Relaxed structures from a DFT study of MoO2I2 adsorbed on Si-terminated Mo5Si3(110)

They can include metastable forms and reference structures, such as a clean host or a free molecule. Learned potentials proposed many of the starting structures, and made any amorphous part.

A slab (I2Mo31O2Si24), relaxed in rev-vdW-DF2 with the first 21 atoms held:
59
Lattice="10.0396 0 0 -0.743 10.012 0 0 0 22.5" pbc="T T F"
Si 9.141 0.834 6
Si 7.344 2.503 6
Si 5.547 4.172 6
Si 3.75 5.84 6
Si 1.953 7.509 6
Si 0.156 9.178 6
Mo 6.842 0.161 7.01
Mo 1.4 1.508 7.01
Mo 3.248 3.498 7.01
Mo 7.846 4.845 7.01
Mo -0.346 6.835 7.01
Mo 4.251 8.183 7.01
Si 4.121 0.834 7.129
Si 0.527 4.172 7.129
Si 6.973 7.509 7.129
Mo 8.93 2.409 8.058
Mo 5.758 2.597 8.058
Mo 5.335 5.746 8.058
Mo 2.164 5.935 8.058
Mo 1.741 9.083 8.058
Mo 8.61 9.272 8.058
Mo 5.005 0.001 9.446
Si 0.745 0.821 9.385
Si 7.47 0.826 9.388
Mo 3.236 1.646 9.419
Mo 1.413 3.334 9.401
Si 3.877 4.175 9.371
Si 7.232 4.156 9.372
Mo -0.349 4.986 9.432
Mo 7.876 6.659 9.39
Si 0.269 7.52 9.397
Si 3.629 7.517 9.395
Mo 6.106 8.327 9.479
Mo 5.746 2.594 10.718
Mo 2.166 5.94 10.721
Mo 8.881 2.414 10.753
Mo 5.353 5.748 10.769
Mo 1.75 9.081 10.76
Mo 8.585 9.24 10.804
Mo 1.396 1.531 11.714
Mo 3.239 3.493 11.712
Si 7.101 7.325 11.71
Mo 6.794 0.221 11.809
Si 4.067 0.885 11.805
Si 0.582 4.106 11.772
Mo 7.854 4.767 11.803
Mo -0.298 6.717 11.803
Mo 4.246 8.152 11.843
Si 9.185 0.962 12.835
Si 5.502 4.129 12.789
Si 3.75 5.792 12.776
Si 1.984 7.455 12.783
Si 7.271 2.475 12.851
Si 0.247 9.301 12.864
O 5.686 8.771 13.115
Mo 7.86 8.723 13.609
I 8.673 5.871 14.294
O -0.285 8.881 14.367
I 6.861 9.631 15.941

A slab (I2Mo31O2Si24), relaxed in rev-vdW-DF2 with the first 21 atoms held:
59
Lattice="10.0396 0 0 -0.743 10.012 0 0 0 22.5" pbc="T T F"
Si 9.141 0.834 6
Si 7.344 2.503 6
Si 5.547 4.172 6
Si 3.75 5.84 6
Si 1.953 7.509 6
Si 0.156 9.178 6
Mo 6.842 0.161 7.01
Mo 1.4 1.508 7.01
Mo 3.248 3.498 7.01
Mo 7.846 4.845 7.01
Mo -0.346 6.835 7.01
Mo 4.251 8.183 7.01
Si 4.121 0.834 7.129
Si 0.527 4.172 7.129
Si 6.973 7.509 7.129
Mo 8.93 2.409 8.058
Mo 5.758 2.597 8.058
Mo 5.335 5.746 8.058
Mo 2.164 5.935 8.058
Mo 1.741 9.083 8.058
Mo 8.61 9.272 8.058
Mo 5.002 0.001 9.429
Si 0.756 0.816 9.378
Si 7.466 0.815 9.418
Mo 3.233 1.654 9.396
Mo 1.404 3.345 9.399
Si 3.883 4.172 9.373
Si 7.218 4.171 9.389
Mo -0.367 4.998 9.439
Mo 7.856 6.683 9.447
Si 0.274 7.521 9.377
Si 3.629 7.499 9.365
Mo 6.085 8.341 9.449
Mo 8.896 2.435 10.741
Mo 5.771 2.566 10.735
Mo 2.138 5.919 10.705
Mo 5.348 5.763 10.765
Mo 1.776 9.059 10.754
Mo 8.6 9.265 10.799
Mo 1.434 1.551 11.69
Mo 3.246 3.492 11.703
Si 4.068 0.884 11.752
Si 0.558 4.123 11.788
Mo 7.837 4.845 11.837
Mo -0.338 6.755 11.767
Si 6.944 7.553 11.79
Mo 4.229 8.153 11.775
Mo 6.803 0.138 11.942
Si 9.245 0.981 12.809
Si 7.307 2.508 12.815
Si 5.507 4.144 12.769
Si 3.714 5.787 12.774
Si 1.944 7.402 12.766
Si 0.289 9.305 12.802
Mo 7.922 8.994 14.149
I 8.588 6.085 14.317
I 4.86 9.166 14.282
O -0.13 8.967 14.366
O 7.488 9.733 15.607

A slab (I2Mo31O2Si24), relaxed in rev-vdW-DF2 with the first 21 atoms held:
59
Lattice="10.0396 0 0 -0.743 10.012 0 0 0 22.5" pbc="T T F"
Si 9.141 0.834 6
Si 7.344 2.503 6
Si 5.547 4.172 6
Si 3.75 5.84 6
Si 1.953 7.509 6
Si 0.156 9.178 6
Mo 6.842 0.161 7.01
Mo 1.4 1.508 7.01
Mo 3.248 3.498 7.01
Mo 7.846 4.845 7.01
Mo -0.346 6.835 7.01
Mo 4.251 8.183 7.01
Si 4.121 0.834 7.129
Si 0.527 4.172 7.129
Si 6.973 7.509 7.129
Mo 8.93 2.409 8.058
Mo 5.758 2.597 8.058
Mo 5.335 5.746 8.058
Mo 2.164 5.935 8.058
Mo 1.741 9.083 8.058
Mo 8.61 9.272 8.058
Mo 5.008 0.013 9.442
Si 0.75 0.81 9.398
Si 7.479 0.818 9.406
Mo 3.232 1.639 9.417
Mo 1.403 3.333 9.406
Si 3.856 4.16 9.358
Si 7.21 4.181 9.367
Mo -0.356 4.997 9.417
Mo 7.881 6.684 9.422
Si 0.273 7.537 9.409
Si 3.628 7.526 9.399
Mo 6.09 8.342 9.435
Mo 5.729 2.579 10.712
Mo 5.304 5.715 10.715
Mo 2.131 5.938 10.708
Mo 8.882 2.465 10.756
Mo 1.813 9.072 10.784
Mo 8.625 9.256 10.848
Mo 1.44 1.522 11.727
Mo 3.229 3.465 11.707
Si 6.927 7.426 11.679
Mo 6.853 0.221 11.796
Si 4.14 0.832 11.845
Si 0.582 4.12 11.754
Mo 7.837 4.858 11.756
Mo -0.321 6.731 11.829
Mo 4.302 8.189 11.852
Si 3.706 5.782 12.732
Si 9.275 1.031 12.773
Si 7.244 2.595 12.781
Si 5.496 4.175 12.761
Si 1.976 7.436 12.8
Si 0.294 9.238 12.853
Mo 7.913 8.429 13.659
O 8.165 0.334 13.854
I 8.788 5.826 14.305
O -0.355 8.994 14.37
I 5.326 8.072 14.608
